Relaxed crystal structures

ZnMoO4 (F-43m), relaxed in r2SCAN:
{"group": "F-43m", "cell": {"a": 8.487}, "sites": [["Zn", "4a", 0, 0, 0], ["Mo", "4c", 0.25, 0.25, 0.25], ["O", "16e", 0.1303, 0.1303, 0.1303]]}
